Relaxed structures from a DFT study of an adatom of Sn on free-standing monolayer 2H-WSe2

They can include metastable forms and reference structures, such as a clean host or a free molecule. Learned potentials proposed many of the starting structures, and made any amorphous part.

A slab (Se72SnW36, charge -1, net moment 1 μB), relaxed in r2SCAN+rVV10:
109
Lattice="19.7951 0 0 -9.8975 17.143 0 0 0 19" pbc="T T F"
Se 0 1.904 6.548
Se 3.306 1.9 6.512
Se 6.6 1.9 6.527
Se 9.897 1.9 6.525
Se 13.193 1.9 6.527
Se 16.488 1.9 6.512
Se -1.651 4.767 6.512
Se 1.65 4.767 6.512
Se 4.949 4.759 6.527
Se 8.247 4.759 6.524
Se 11.547 4.759 6.524
Se 14.845 4.759 6.526
Se -3.299 7.617 6.528
Se -0.001 7.614 6.527
Se 3.298 7.617 6.528
Se 6.598 7.616 6.522
Se 9.897 7.616 6.526
Se 13.196 7.617 6.522
Se -4.948 10.473 6.526
Se -1.65 10.473 6.527
Se 1.649 10.473 6.527
Se 4.947 10.473 6.526
Se 8.247 10.473 6.525
Se 11.547 10.472 6.525
Se -6.599 13.329 6.528
Se -3.299 13.33 6.526
Se -0.001 13.33 6.53
Se 3.298 13.33 6.525
Se 6.598 13.328 6.528
Se 9.897 13.33 6.523
Se -8.242 16.181 6.514
Se -4.952 16.188 6.53
Se -1.65 16.186 6.527
Se 1.648 16.186 6.526
Se 4.951 16.188 6.53
Se 8.241 16.181 6.514
W 3.29 0.006 8.187
W 16.505 0.006 8.187
W 1.687 2.877 8.179
W 4.943 2.85 8.187
W 8.251 2.856 8.188
W 11.543 2.856 8.188
W 14.851 2.851 8.186
W 18.107 2.877 8.179
W -3.294 5.707 8.187
W 0 5.704 8.187
W 3.293 5.707 8.187
W 6.6 5.715 8.187
W 9.897 5.707 8.187
W 13.194 5.715 8.187
W -1.646 8.569 8.19
W 1.645 8.569 8.19
W 4.954 8.569 8.188
W 8.243 8.567 8.187
W 11.55 8.568 8.187
W 14.84 8.569 8.188
W -3.299 11.427 8.19
W -0.001 11.421 8.191
W 3.298 11.427 8.19
W 6.598 11.421 8.188
W 9.897 11.427 8.187
W 13.196 11.421 8.188
W -4.945 14.281 8.189
W -1.654 14.282 8.191
W 1.653 14.283 8.191
W 4.944 14.281 8.189
W 8.251 14.285 8.187
W 11.543 14.285 8.187
W -3.298 17.136 8.189
W 0 17.14 8.19
W 3.297 17.136 8.189
W 9.897 17.098 8.177
Se 0 1.903 9.799
Se 6.599 1.902 9.849
Se 13.195 1.902 9.849
Se 4.949 4.759 9.848
Se 14.845 4.759 9.848
Se -3.3 7.614 9.849
Se 3.298 7.615 9.849
Se 9.897 7.616 9.849
Se -6.601 13.33 9.849
Se 6.6 13.329 9.849
Se -4.955 16.19 9.848
Se 4.954 16.19 9.848
Se 3.301 1.904 9.859
Se 9.897 1.902 9.853
Se 16.493 1.904 9.859
Se -1.651 4.76 9.859
Se 1.65 4.76 9.86
Se 8.247 4.759 9.851
Se 11.547 4.759 9.851
Se -0.001 7.611 9.852
Se 6.598 7.616 9.853
Se 13.196 7.616 9.853
Se -4.949 10.473 9.852
Se -1.651 10.472 9.854
Se 1.649 10.472 9.854
Se 4.948 10.473 9.852
Se 8.248 10.472 9.851
Se 11.546 10.472 9.851
Se -3.3 13.33 9.855
Se -0.001 13.33 9.852
Se 3.299 13.33 9.855
Se 9.897 13.33 9.852
Se -8.25 16.186 9.857
Se -1.65 16.187 9.854
Se 1.649 16.187 9.854
Se 8.249 16.186 9.857
Sn 0.001 1.936 12.488

A slab (Se72SnW36, charge -1, net moment 1 μB), relaxed in r2SCAN+rVV10:
109
Lattice="19.7951 0 0 -9.8975 17.143 0 0 0 19" pbc="T T F"
Se 0.001 1.919 6.514
Se 3.3 1.91 6.529
Se 6.598 1.91 6.526
Se 9.898 1.91 6.526
Se 13.197 1.91 6.528
Se 16.496 1.919 6.514
Se -1.649 4.765 6.529
Se 1.649 4.768 6.531
Se 4.949 4.767 6.524
Se 8.248 4.768 6.529
Se 11.548 4.767 6.524
Se 14.847 4.768 6.531
Se -3.299 7.624 6.528
Se 0 7.624 6.528
Se 3.298 7.624 6.528
Se 6.599 7.624 6.526
Se 9.898 7.624 6.527
Se 13.199 7.625 6.528
Se -4.948 10.481 6.527
Se -1.649 10.481 6.532
Se 1.649 10.481 6.527
Se 4.949 10.48 6.53
Se 8.248 10.481 6.524
Se 11.548 10.48 6.53
Se -6.601 13.339 6.532
Se -3.298 13.337 6.528
Se -0.001 13.337 6.528
Se 3.302 13.34 6.532
Se 6.592 13.333 6.516
Se 9.905 13.333 6.515
Se -8.24 16.194 6.514
Se -4.946 16.194 6.53
Se -1.649 16.195 6.527
Se 1.647 16.194 6.53
Se 4.941 16.194 6.514
Se 8.248 16.199 6.551
W 0.039 0.029 8.181
W 3.294 0.002 8.189
W 6.603 0.007 8.19
W 9.894 0.007 8.19
W 13.202 0.002 8.189
W 16.458 0.03 8.181
W -1.649 2.855 8.19
W 1.643 2.857 8.189
W 4.951 2.866 8.189
W 8.248 2.858 8.189
W 11.546 2.866 8.189
W 14.853 2.857 8.189
W -3.295 5.721 8.192
W -0.004 5.721 8.192
W 3.305 5.72 8.19
W 6.594 5.719 8.189
W 9.902 5.719 8.189
W 13.191 5.721 8.19
W -4.947 8.578 8.192
W -1.649 8.572 8.192
W 1.649 8.578 8.192
W 4.949 8.572 8.19
W 8.248 8.579 8.189
W 11.548 8.572 8.19
W -6.594 11.433 8.191
W -3.303 11.434 8.192
W 0.004 11.434 8.192
W 3.295 11.433 8.191
W 6.602 11.437 8.188
W 9.894 11.437 8.188
W 8.249 14.248 8.179
W -8.257 14.3 8.189
W -4.947 14.287 8.191
W -1.649 14.291 8.192
W 1.648 14.287 8.191
W 4.958 14.3 8.189
Se 8.248 4.768 9.85
Se 4.951 10.481 9.85
Se 11.545 10.481 9.85
Se 8.248 16.199 9.801
Se 0 1.911 9.862
Se 3.3 1.91 9.85
Se 6.598 1.91 9.853
Se 9.898 1.91 9.853
Se 13.196 1.91 9.85
Se 16.496 1.911 9.863
Se -1.649 4.762 9.855
Se 1.65 4.766 9.851
Se 4.949 4.767 9.855
Se 11.547 4.767 9.855
Se 14.847 4.766 9.85
Se -3.299 7.623 9.856
Se 0.001 7.623 9.856
Se 3.299 7.624 9.854
Se 6.599 7.624 9.852
Se 9.897 7.624 9.853
Se 13.197 7.624 9.854
Se -4.949 10.481 9.857
Se -1.649 10.482 9.853
Se 1.65 10.481 9.857
Se 8.248 10.481 9.853
Se -6.604 13.341 9.85
Se -3.299 13.338 9.856
Se 0 13.338 9.856
Se 3.305 13.341 9.85
Se 6.6 13.337 9.858
Se 9.897 13.337 9.859
Se -8.245 16.198 9.861
Se -4.947 16.196 9.851
Se -1.649 16.196 9.855
Se 1.649 16.196 9.85
Se 4.947 16.199 9.861
Sn 8.253 16.275 12.486

A slab (Se72SnW36, charge -2), relaxed in r2SCAN+rVV10:
109
Lattice="19.7951 0 0 -9.8975 17.143 0 0 0 19" pbc="T T F"
Se 0.002 1.91 6.55
Se 3.306 1.91 6.55
Se -6.588 13.326 6.548
Se 9.896 13.325 6.548
Se -4.937 16.186 6.549
Se 8.245 16.186 6.549
Se 6.595 1.898 6.595
Se 9.902 1.901 6.588
Se 13.201 1.901 6.588
Se 16.508 1.898 6.595
Se 1.654 4.747 6.604
Se -1.644 4.759 6.591
Se 4.952 4.759 6.591
Se 8.252 4.76 6.589
Se 11.552 4.759 6.592
Se 14.851 4.76 6.588
Se -3.294 7.617 6.598
Se 0.006 7.617 6.594
Se 3.301 7.617 6.594
Se 6.602 7.617 6.598
Se 9.901 7.617 6.588
Se 13.202 7.617 6.588
Se -4.944 10.476 6.59
Se -1.644 10.476 6.594
Se 1.654 10.474 6.601
Se 4.952 10.476 6.594
Se 8.252 10.475 6.59
Se 11.552 10.483 6.594
Se -3.306 13.337 6.604
Se 0.003 13.329 6.594
Se 3.304 13.329 6.594
Se 6.613 13.337 6.604
Se -8.244 16.188 6.599
Se -1.647 16.187 6.591
Se 1.654 16.187 6.599
Se 4.954 16.187 6.59
W 3.354 0.026 8.222
W 19.749 0.026 8.222
W -1.62 2.848 8.249
W 1.654 2.804 8.246
W 4.928 2.848 8.249
W -6.587 11.453 8.248
W 9.895 11.453 8.248
W 11.551 14.225 8.221
W -4.99 14.309 8.246
W 8.298 14.309 8.245
W -3.314 17.121 8.249
W 6.621 17.121 8.249
W 9.897 0.002 8.257
W 13.206 0.002 8.256
W 8.258 2.857 8.253
W 11.551 2.851 8.255
W 14.846 2.857 8.253
W -0.002 5.715 8.258
W 3.31 5.715 8.258
W 6.604 5.705 8.256
W 9.899 5.714 8.255
W 13.204 5.714 8.255
W 16.499 5.705 8.256
W -1.639 8.573 8.261
W 1.654 8.564 8.263
W 4.947 8.573 8.261
W 8.259 8.571 8.256
W 11.552 8.563 8.252
W 14.844 8.571 8.256
W -3.296 11.419 8.257
W 0 11.429 8.263
W 3.307 11.429 8.263
W 6.604 11.419 8.257
W -1.64 14.288 8.258
W 1.654 14.276 8.261
W 4.947 14.288 8.257
Se 0.011 1.874 9.939
Se 3.297 1.874 9.939
Se 6.592 1.896 9.91
Se 9.9 1.903 9.923
Se 13.203 1.903 9.922
Se 16.511 1.896 9.91
Se -1.643 4.749 9.921
Se 1.654 4.732 9.906
Se 4.95 4.749 9.921
Se 8.252 4.757 9.922
Se 11.552 4.759 9.92
Se 14.851 4.757 9.922
Se -3.298 7.615 9.918
Se 0.005 7.613 9.929
Se 3.303 7.613 9.929
Se 6.606 7.615 9.918
Se 9.904 7.618 9.922
Se 13.199 7.618 9.922
Se -4.953 10.482 9.92
Se -1.648 10.477 9.929
Se 1.654 10.474 9.926
Se 4.956 10.477 9.929
Se 8.26 10.482 9.92
Se 11.551 10.487 9.909
Se -3.319 13.345 9.906
Se 0 13.332 9.929
Se 3.307 13.332 9.929
Se 6.627 13.345 9.906
Se -6.616 13.351 9.939
Se 9.924 13.351 9.939
Se -8.243 16.187 9.91
Se -4.972 16.196 9.94
Se -1.656 16.191 9.921
Se 1.654 16.191 9.918
Se 4.964 16.191 9.921
Se 8.28 16.196 9.939
Sn -8.239 16.164 12.452

A slab (Se72SnW36, charge +2), relaxed in HSE06:
109
Lattice="19.7233 0 0 -9.8616 17.0809 0 0 0 19" pbc="T T F"
Se 3.296 1.902 6.918
Se 6.579 1.904 6.891
Se 9.869 1.903 6.876
Se 13.159 1.904 6.891
Se 16.442 1.903 6.917
Se -1.64 4.732 6.916
Se 1.654 4.732 6.916
Se 4.939 4.745 6.891
Se 8.225 4.749 6.874
Se 11.512 4.749 6.873
Se 14.799 4.745 6.891
Se -3.281 7.592 6.883
Se 0.007 7.581 6.893
Se 3.295 7.592 6.883
Se 6.583 7.595 6.876
Se 9.869 7.595 6.873
Se 13.155 7.595 6.876
Se -4.927 10.444 6.883
Se -1.638 10.441 6.881
Se 1.653 10.441 6.881
Se 4.941 10.444 6.883
Se 8.229 10.443 6.891
Se 11.509 10.443 6.891
Se -6.583 13.295 6.916
Se -3.292 13.296 6.893
Se 0.007 13.291 6.881
Se 3.307 13.296 6.893
Se 6.598 13.295 6.916
Se 9.869 13.288 6.917
Se -4.936 16.147 6.916
Se -1.639 16.138 6.883
Se 1.654 16.138 6.883
Se 4.951 16.147 6.916
Se 0.007 1.879 6.998
Se -8.23 16.147 6.998
Se 8.245 16.148 6.997
W 9.869 0.007 8.543
W 8.23 2.855 8.543
W 11.508 2.855 8.543
W 6.588 5.699 8.543
W 9.869 5.697 8.536
W 13.15 5.699 8.542
W -4.926 8.543 8.543
W -1.639 8.543 8.547
W 1.653 8.543 8.547
W 4.941 8.543 8.543
W 8.227 8.538 8.543
W 11.511 8.538 8.542
W -3.282 11.39 8.547
W 0.007 11.391 8.542
W 3.296 11.39 8.547
W -1.636 14.24 8.547
W 1.65 14.24 8.547
W 3.32 0.038 8.606
W 6.592 0.009 8.559
W 13.146 0.009 8.558
W 16.418 0.038 8.605
W 1.693 2.856 8.606
W 4.95 2.858 8.571
W 14.788 2.858 8.57
W 18.044 2.856 8.606
W -3.289 5.704 8.558
W 0.007 5.691 8.573
W 3.304 5.704 8.559
W -6.567 11.38 8.558
W 6.581 11.38 8.558
W 9.869 11.377 8.57
W -4.929 14.241 8.573
W 4.944 14.241 8.572
W 8.242 14.199 8.605
W 11.496 14.199 8.606
W 0.007 0.004 8.682
Se 6.607 1.909 10.22
Se 9.869 1.905 10.206
Se 13.13 1.909 10.22
Se -1.658 4.785 10.239
Se 1.673 4.786 10.24
Se 4.957 4.767 10.22
Se 8.232 4.753 10.205
Se 11.506 4.753 10.204
Se 14.78 4.767 10.22
Se -3.286 7.607 10.213
Se 0.007 7.607 10.215
Se 3.3 7.608 10.213
Se 6.584 7.594 10.206
Se 9.869 7.587 10.204
Se 13.153 7.594 10.206
Se -4.916 10.431 10.213
Se -1.634 10.443 10.207
Se 1.649 10.443 10.207
Se 4.931 10.431 10.213
Se 8.219 10.416 10.22
Se 11.519 10.416 10.22
Se -6.546 13.252 10.239
Se -3.27 13.283 10.215
Se 0.007 13.287 10.207
Se 3.284 13.283 10.215
Se 6.561 13.252 10.239
Se -4.881 16.136 10.24
Se -1.623 16.135 10.213
Se 1.638 16.135 10.213
Se 4.895 16.137 10.239
Se 3.344 1.93 10.273
Se 16.393 1.931 10.273
Se 0.007 2.019 10.283
Se 9.869 13.231 10.273
Se -8.109 16.077 10.283
Se 8.123 16.077 10.283
Sn 0.007 0.004 12.127

A slab (Se72SnW36, charge +1, net moment 1 μB), relaxed in HSE06:
109
Lattice="19.7233 0 0 -9.8616 17.0809 0 0 0 19" pbc="T T F"
Se -0.019 1.894 6.708
Se 3.273 1.895 6.707
Se 6.565 1.894 6.71
Se 9.847 1.895 6.705
Se 13.133 1.896 6.699
Se 16.421 1.896 6.703
Se -1.661 4.742 6.696
Se 1.627 4.742 6.697
Se 4.918 4.741 6.698
Se 8.205 4.741 6.697
Se 11.491 4.741 6.694
Se 14.777 4.741 6.694
Se -3.302 7.589 6.692
Se -0.015 7.591 6.693
Se 3.272 7.592 6.692
Se 6.56 7.591 6.692
Se 9.847 7.588 6.692
Se 13.134 7.587 6.691
Se -4.944 10.435 6.698
Se -1.659 10.439 6.698
Se 1.627 10.442 6.697
Se 4.916 10.441 6.695
Se 8.203 10.438 6.696
Se 11.49 10.434 6.697
Se -6.589 13.276 6.703
Se -3.304 13.285 6.713
Se -0.021 13.291 6.709
Se 3.271 13.289 6.701
Se 6.564 13.291 6.706
Se 9.849 13.285 6.71
Se -8.235 16.132 6.742
Se -4.942 16.132 6.744
Se -1.662 16.138 6.718
Se 1.627 16.133 6.705
Se 4.916 16.133 6.704
Se 8.206 16.138 6.714
W 3.273 0.022 8.384
W 6.577 0.018 8.391
W 9.851 0.001 8.373
W 13.134 0.002 8.365
W 16.417 0.001 8.37
W 19.691 0.018 8.388
W 1.626 2.848 8.366
W 4.919 2.848 8.367
W 11.492 2.847 8.362
W 14.776 2.848 8.361
W 8.207 2.851 8.369
W 18.061 2.851 8.367
W -0.018 5.695 8.357
W 3.272 5.694 8.356
W 6.562 5.694 8.357
W 9.849 5.693 8.356
W 13.134 5.691 8.355
W 16.419 5.692 8.356
W -1.659 8.538 8.356
W 1.628 8.54 8.355
W 4.916 8.54 8.355
W 8.204 8.538 8.355
W 11.49 8.534 8.355
W 14.777 8.534 8.356
W -3.301 11.38 8.366
W -0.016 11.386 8.363
W 3.272 11.388 8.359
W 6.561 11.386 8.36
W 9.846 11.381 8.364
W 13.134 11.375 8.364
W -4.957 14.205 8.38
W -1.663 14.237 8.378
W 1.629 14.236 8.367
W 4.915 14.236 8.365
W 8.207 14.237 8.374
W 11.501 14.204 8.378
Se -0.025 1.921 10.039
Se 3.272 1.927 10.036
Se 6.569 1.921 10.041
Se 9.854 1.904 10.031
Se 13.134 1.901 10.026
Se 16.415 1.904 10.028
Se 11.492 4.747 10.02
Se 14.776 4.747 10.02
Se -1.662 4.753 10.022
Se 1.627 4.754 10.021
Se 4.918 4.755 10.021
Se 8.207 4.754 10.023
Se -3.302 7.588 10.018
Se -0.014 7.592 10.018
Se 3.273 7.593 10.017
Se 6.559 7.593 10.017
Se 9.846 7.589 10.018
Se 13.134 7.586 10.018
Se -4.944 10.422 10.024
Se -1.655 10.43 10.024
Se 1.63 10.435 10.021
Se 4.915 10.436 10.02
Se 8.2 10.43 10.022
Se 11.487 10.422 10.023
Se -6.59 13.252 10.044
Se -3.297 13.267 10.037
Se -0.011 13.281 10.03
Se 3.273 13.282 10.026
Se 6.556 13.281 10.027
Se 9.84 13.267 10.034
Se -8.242 16.112 10.03
Se -4.938 16.11 10.034
Se -1.64 16.133 10.043
Se 1.636 16.132 10.031
Se 4.91 16.132 10.03
Se 8.184 16.133 10.04
Sn -6.601 16.228 12.309

A slab (Se72SnW36, charge +1, net moment 1 μB), relaxed in HSE06:
109
Lattice="19.7233 0 0 -9.8616 17.0809 0 0 0 19" pbc="T T F"
Se -0.01 1.896 6.744
Se 3.287 1.897 6.703
Se 6.57 1.894 6.698
Se 9.856 1.894 6.694
Se 13.142 1.896 6.698
Se 16.428 1.899 6.711
Se -1.656 4.734 6.718
Se 1.636 4.738 6.712
Se 4.925 4.743 6.698
Se 8.213 4.742 6.693
Se 11.5 4.742 6.696
Se 14.786 4.741 6.706
Se -3.296 7.585 6.706
Se -0.011 7.579 6.709
Se 3.279 7.587 6.699
Se 6.568 7.589 6.694
Se 9.857 7.588 6.696
Se 13.142 7.587 6.701
Se -4.941 10.433 6.706
Se -1.655 10.431 6.703
Se 1.633 10.431 6.698
Se 4.923 10.434 6.695
Se 8.213 10.434 6.699
Se 11.499 10.434 6.706
Se -6.59 13.279 6.718
Se -3.303 13.281 6.709
Se -0.011 13.279 6.698
Se 3.279 13.28 6.695
Se 6.57 13.28 6.701
Se 9.859 13.278 6.711
Se -8.225 16.124 6.744
Se -4.939 16.128 6.712
Se -1.652 16.127 6.699
Se 1.636 16.127 6.695
Se 4.924 16.13 6.701
Se 8.212 16.128 6.709
W 3.3 0.019 8.379
W 1.667 2.847 8.379
W 4.933 2.848 8.364
W 8.215 2.845 8.357
W 11.497 2.844 8.358
W 14.778 2.843 8.37
W 18.047 2.848 8.39
W -0.009 5.683 8.377
W 3.284 5.693 8.365
W 6.572 5.692 8.357
W 9.855 5.69 8.357
W 13.139 5.69 8.364
W 16.424 5.692 8.374
W -1.653 8.535 8.368
W 1.637 8.535 8.363
W 4.925 8.536 8.358
W 8.212 8.534 8.358
W 11.497 8.534 8.364
W 14.783 8.534 8.367
W -3.297 11.381 8.368
W -0.009 11.382 8.361
W 3.279 11.382 8.358
W 6.567 11.379 8.36
W 9.851 11.377 8.37
W 13.142 11.378 8.374
W -4.944 14.231 8.377
W -1.651 14.231 8.363
W 1.635 14.229 8.357
W 4.922 14.229 8.36
W 8.211 14.226 8.37
W 11.49 14.205 8.391
W -3.289 17.078 8.365
W -0.006 17.077 8.358
W 3.277 17.078 8.36
W 6.564 17.078 8.369
W 9.835 17.065 8.386
Se 0.006 1.911 10.033
Se 3.308 1.909 10.044
Se 6.581 1.899 10.024
Se 9.856 1.894 10.02
Se 13.131 1.892 10.025
Se 16.403 1.89 10.042
Se 4.935 4.749 10.024
Se 8.214 4.742 10.019
Se 11.494 4.74 10.022
Se 14.775 4.743 10.031
Se -1.662 4.755 10.043
Se 1.649 4.753 10.036
Se -3.298 7.592 10.032
Se -0.006 7.591 10.03
Se 3.285 7.593 10.024
Se 6.569 7.588 10.02
Se 9.852 7.584 10.022
Se 13.138 7.585 10.028
Se -4.936 10.428 10.032
Se -1.649 10.435 10.028
Se 1.637 10.435 10.022
Se 4.921 10.433 10.02
Se 8.204 10.425 10.025
Se 11.495 10.424 10.032
Se -6.574 13.264 10.043
Se -3.29 13.28 10.03
Se -0.006 13.281 10.022
Se 3.277 13.279 10.02
Se 6.559 13.274 10.024
Se 9.839 13.26 10.042
Se -8.203 16.131 10.034
Se -4.92 16.131 10.036
Se -1.643 16.128 10.024
Se 1.634 16.126 10.02
Se 4.913 16.124 10.024
Se 8.186 16.114 10.038
Sn 0.728 0.426 12.307

A slab (Se72SnW36, net moment 2 μB), relaxed in HSE06:
109
Lattice="19.7233 0 0 -9.8616 17.0809 0 0 0 19" pbc="T T F"
Se -0.01 1.916 6.484
Se 3.281 1.916 6.484
Se 6.566 1.91 6.492
Se 9.854 1.91 6.49
Se 13.141 1.91 6.49
Se 16.429 1.91 6.492
Se -1.652 4.759 6.491
Se 1.636 4.755 6.494
Se 4.923 4.759 6.491
Se 8.21 4.757 6.49
Se 11.497 4.757 6.491
Se 14.784 4.757 6.49
Se -3.295 7.604 6.492
Se -0.008 7.604 6.492
Se 3.279 7.604 6.492
Se 6.566 7.604 6.492
Se 9.854 7.604 6.491
Se 13.141 7.604 6.491
Se -4.938 10.45 6.492
Se 8.209 10.45 6.492
Se -1.651 10.451 6.493
Se 1.636 10.451 6.494
Se 4.923 10.451 6.493
Se 11.497 10.451 6.493
Se -6.578 13.293 6.485
Se -3.297 13.298 6.495
Se -0.008 13.297 6.493
Se 3.279 13.297 6.493
Se 6.568 13.298 6.495
Se 9.85 13.293 6.485
Se -8.226 16.144 6.507
Se -4.933 16.143 6.484
Se -1.65 16.144 6.491
Se 1.636 16.143 6.492
Se 4.921 16.144 6.491
Se 8.204 16.143 6.484
W 3.302 0.026 8.146
W 19.693 0.026 8.147
W 11.497 14.22 8.147
W 6.567 0.009 8.152
W 9.854 0.013 8.153
W 13.141 0.013 8.153
W 16.428 0.009 8.152
W -1.649 2.861 8.152
W 1.636 2.852 8.153
W 4.92 2.861 8.152
W 8.211 2.86 8.152
W 11.497 2.859 8.152
W 14.783 2.86 8.151
W -3.296 5.706 8.152
W -0.009 5.706 8.153
W 3.281 5.706 8.154
W 6.567 5.706 8.153
W 9.854 5.706 8.152
W 13.141 5.706 8.152
W -4.939 8.552 8.153
W -1.651 8.553 8.154
W 1.636 8.552 8.154
W 4.922 8.553 8.154
W 8.211 8.552 8.153
W 11.497 8.552 8.152
W -6.58 11.401 8.153
W -3.296 11.398 8.154
W -0.008 11.4 8.155
W 3.28 11.4 8.155
W 6.567 11.398 8.154
W 9.851 11.401 8.153
W -4.945 14.25 8.153
W -1.651 14.248 8.154
W 1.636 14.246 8.154
W 4.922 14.248 8.154
W 8.216 14.25 8.153
Se -0.01 1.911 9.819
Se 3.282 1.911 9.819
Se 6.567 1.911 9.812
Se 9.854 1.911 9.814
Se 13.141 1.911 9.814
Se 16.428 1.911 9.812
Se -1.653 4.757 9.815
Se 1.636 4.754 9.813
Se 4.924 4.757 9.815
Se 8.211 4.757 9.814
Se 11.497 4.757 9.813
Se 14.784 4.757 9.814
Se -3.296 7.603 9.814
Se -0.008 7.603 9.816
Se 3.279 7.603 9.816
Se 6.567 7.603 9.814
Se 9.854 7.603 9.814
Se 13.141 7.603 9.814
Se -4.939 10.449 9.815
Se 8.21 10.449 9.815
Se -1.652 10.451 9.816
Se 1.636 10.45 9.816
Se 4.923 10.451 9.816
Se 11.497 10.45 9.813
Se -6.583 13.296 9.82
Se -3.298 13.299 9.813
Se -0.008 13.298 9.816
Se 3.28 13.298 9.816
Se 6.569 13.299 9.813
Se 9.855 13.295 9.82
Se -8.226 16.145 9.782
Se -4.938 16.146 9.819
Se -1.651 16.145 9.815
Se 1.636 16.145 9.814
Se 4.922 16.145 9.815
Se 8.209 16.147 9.819
Sn -8.223 16.176 12.516

A slab (Se72SnW36, charge +2), relaxed in rev-vdW-DF2:
109
Lattice="19.8263 0 0 -9.9132 17.1701 0 0 0 19" pbc="T T F"
Se 9.913 1.909 6.849
Se 8.262 4.769 6.846
Se 11.565 4.769 6.846
Se 6.61 7.629 6.849
Se 9.913 7.629 6.846
Se 13.216 7.629 6.849
Se 3.307 1.908 6.886
Se 6.606 1.91 6.864
Se 13.22 1.91 6.864
Se 16.519 1.908 6.886
Se -1.656 4.752 6.888
Se 1.656 4.752 6.888
Se 4.958 4.765 6.863
Se 14.868 4.765 6.863
Se -3.306 7.626 6.856
Se 0 7.616 6.867
Se 3.306 7.626 6.856
Se -4.961 10.493 6.856
Se -1.654 10.491 6.855
Se 1.654 10.491 6.855
Se 4.961 10.493 6.856
Se 8.265 10.492 6.864
Se 11.561 10.492 6.864
Se -6.625 13.358 6.888
Se -3.317 13.361 6.867
Se 0 13.356 6.855
Se 3.317 13.361 6.867
Se 6.625 13.358 6.888
Se 9.913 13.351 6.886
Se -4.969 16.227 6.888
Se -1.655 16.218 6.856
Se 1.655 16.218 6.856
Se 4.969 16.227 6.888
Se 0 1.885 6.969
Se -8.28 16.226 6.969
Se 8.28 16.226 6.969
W 9.913 0.004 8.536
W 8.266 2.866 8.536
W 11.56 2.866 8.535
W 6.616 5.724 8.535
W 9.913 5.722 8.529
W 13.21 5.724 8.535
W -1.655 8.583 8.54
W 1.655 8.583 8.54
W 4.96 8.582 8.536
W 8.263 8.577 8.536
W 11.563 8.577 8.536
W 14.866 8.582 8.536
W -3.307 11.444 8.54
W 0 11.446 8.535
W 3.307 11.444 8.54
W -1.652 14.311 8.54
W 1.652 14.311 8.54
W 3.332 0.037 8.596
W 6.619 0.006 8.551
W 13.207 0.006 8.551
W 16.494 0.037 8.595
W 1.699 2.865 8.596
W 4.969 2.868 8.563
W 14.857 2.868 8.563
W 18.128 2.865 8.596
W 0 5.715 8.565
W 3.316 5.728 8.551
W 16.511 5.728 8.551
W 6.609 11.434 8.551
W 9.913 11.431 8.563
W 13.217 11.433 8.551
W -4.964 14.312 8.565
W 4.964 14.312 8.565
W 8.28 14.265 8.595
W 11.546 14.265 8.596
W 0 -0.001 8.674
Se 6.635 1.915 10.233
Se 9.913 1.911 10.219
Se 13.192 1.916 10.232
Se 4.977 4.787 10.233
Se 8.268 4.773 10.218
Se 11.558 4.773 10.218
Se 14.849 4.787 10.233
Se -3.311 7.641 10.225
Se 0 7.641 10.228
Se 3.311 7.641 10.225
Se 6.612 7.628 10.219
Se 9.913 7.622 10.218
Se 13.214 7.628 10.219
Se -4.95 10.481 10.225
Se -1.651 10.493 10.22
Se 1.651 10.493 10.22
Se 4.95 10.481 10.225
Se 8.255 10.465 10.233
Se 11.571 10.465 10.233
Se -3.295 13.348 10.228
Se 3.295 13.348 10.227
Se 0 13.352 10.22
Se -1.639 16.215 10.225
Se 1.639 16.215 10.225
Se 3.354 1.935 10.286
Se 16.472 1.935 10.286
Se 0 2.031 10.288
Se -1.675 4.804 10.251
Se 1.675 4.804 10.251
Se -6.59 13.316 10.251
Se 6.59 13.316 10.251
Se 9.913 13.297 10.286
Se -8.154 16.153 10.288
Se -4.914 16.218 10.251
Se 4.914 16.218 10.251
Se 8.154 16.154 10.287
Sn -9.911 17.166 12.154
